Relaxed surfaces of CsPdH3 (Immm)

Miller indices refer to the conventional cell with roughly a = 5.4 Å, b = 5.0 Å, c = 15.0 Å. A slab's termination, or an adsorbate's site, needn't be the most stable one. Unless it was free, the lattice is the bulk crystal's, which may come from another functional.

A (001) slab (4 Cs, 12 H and 4 Pd atoms), relaxed in r2SCAN+rVV10:
20
Lattice="4.8577 0 0 0 5.3716 0 0 0 28.93" pbc="T T F"
H 0 0.924 8.132
H 0 4.448 8.132
Cs 2.429 2.686 8.831
Pd 0 0 9.403
H 0 1.219 10.739
H 0 4.153 10.739
Pd 0 0 12.046
Cs 2.429 2.686 12.712
H 0 0.974 13.286
H 0 4.397 13.286
H 2.429 1.711 15.644
H 2.429 3.66 15.644
Cs 0 0 16.218
Pd 2.429 2.686 16.884
H 2.429 1.467 18.191
H 2.429 3.905 18.191
Pd 2.429 2.686 19.527
Cs 0 0 20.099
H 2.429 1.762 20.798
H 2.429 3.61 20.798

A (110) slab (6 Cs, 18 H and 6 Pd atoms), relaxed in r2SCAN+rVV10:
30
Lattice="7.2423 0 0 -3.6212 7.4274 0 0 0 25.2181" pbc="T T F"
H 3.037 0 8.245
H 3.361 2.517 8.201
H -0.261 4.911 8.201
Pd 3.968 1.318 9.019
Cs 0.409 2.007 9.013
Cs 4.03 5.42 9.013
Pd 0.347 6.11 9.019
H 4.712 2.561 9.648
H 1.091 4.866 9.648
H 4.754 0 9.957
H 7.115 0 11.742
H 0.037 2.559 11.925
H 3.658 4.869 11.925
Pd 0.726 1.319 12.609
Cs 4.347 1.933 12.609
Cs 0.726 5.495 12.609
Pd -2.895 6.108 12.609
H 1.415 2.559 13.293
H -2.207 4.869 13.293
H 1.579 0 13.476
H 3.94 0 15.261
H 3.982 2.561 15.57
H 0.361 4.866 15.57
Pd 4.726 1.318 16.199
Cs 1.043 2.007 16.205
Cs -2.578 5.42 16.205
Pd 1.105 6.11 16.199
H 5.657 0 16.974
H 5.333 2.517 17.017
H 1.712 4.911 17.017

A (015) slab (10 Cs, 30 H and 10 Pd atoms), relaxed in r2SCAN+rVV10 with the first 28 atoms held:
50
Lattice="5.3716 0 0 -2.6858 14.2355 0 0 0 30.8882" pbc="T T F"
Cs 0 7.011 12.528
H 0.968 1.336 12.56
H 4.404 1.336 12.56
H -1.469 10.091 12.91
H 1.469 10.091 12.91
H 1.718 4.611 13.259
H 3.654 4.611 13.259
Cs 0 13.172 13.291
Pd 2.686 10.78 14.036
Pd 2.686 5.259 14.318
Cs 0 2.867 15.062
H -1.718 11.428 15.095
H 1.718 11.428 15.095
H 1.469 5.947 15.444
H 3.903 5.947 15.444
H 1.718 0.467 15.794
H 3.654 0.467 15.794
Cs 0 9.028 15.826
Pd 2.686 6.636 16.57
Pd 2.686 1.114 16.852
H 1.718 7.284 17.629
H 3.654 7.284 17.629
Cs 2.686 12.958 17.597
H 1.469 1.803 17.979
H 3.903 1.803 17.979
H -0.968 10.558 18.328
H 0.968 10.558 18.328
Cs 0 4.884 18.36
H -1.765 13.287 8.077
H 1.765 13.287 8.077
Pd 2.686 13.558 9.311
Cs 0 11.169 9.839
Cs 2.686 1.973 9.854
H 1.743 8.769 10.683
H 3.628 8.769 10.683
H -1.499 13.847 10.657
H 1.499 13.847 10.657
Pd 0 0.508 11.64
Pd 2.686 9.416 11.766
Pd 2.686 2.479 19.122
Pd 0 11.386 19.248
H 1.743 3.126 20.206
H 3.628 3.126 20.206
H -1.187 12.283 20.231
H 1.187 12.283 20.231
Cs 0 0.725 21.049
Cs 2.686 9.922 21.034
Pd 0 12.573 21.577
H -0.921 12.843 22.812
H 0.921 12.843 22.812

A (114) slab (8 Cs, 24 H and 8 Pd atoms), relaxed in r2SCAN+rVV10 with the first 16 atoms held:
40
Lattice="7.2423 0 0 2.8954 10.3485 0 0 0 28.6368" pbc="T T F"
Pd 3.621 4.383 12.106
H 2.719 5.899 12.44
H 7.597 9.226 12.689
H 6.887 1.436 13.362
H 4.524 4.763 13.611
Pd 3.621 6.278 13.945
H 1.081 0.532 14.294
Cs 3.984 1.435 14.265
H 2.903 7.621 14.343
Cs 7.242 6.718 14.371
Pd 7.605 1.875 14.692
H 6.703 3.39 15.026
H 4.339 6.717 15.275
H 6.524 9.276 15.948
H 1.265 2.254 16.197
Pd 7.605 3.77 16.531
H 6.326 6.44 8.152
H 7.682 5.537 9.046
Cs 3.414 6.245 9.108
Pd 6.928 6.828 9.545
H 5.917 8.273 9.938
H 2.928 3.862 10.794
H 7.761 7.196 11.115
Pd 6.854 8.721 11.388
H 4.312 3.046 11.665
Cs 7.231 3.978 11.661
H 6.16 10.105 11.669
Cs 3.265 9.188 11.848
Cs 3.614 9.313 16.789
Cs 3.995 4.175 16.975
H 6.915 5.107 16.972
H 7.962 8.396 16.968
Pd 7.268 9.781 17.249
H 3.466 0.957 17.521
H 8.299 4.291 17.843
H 8.205 10.229 18.699
Pd 4.299 1.325 19.092
Cs 0.57 1.908 19.528
H 3.544 2.616 19.591
H 4.901 1.713 20.485
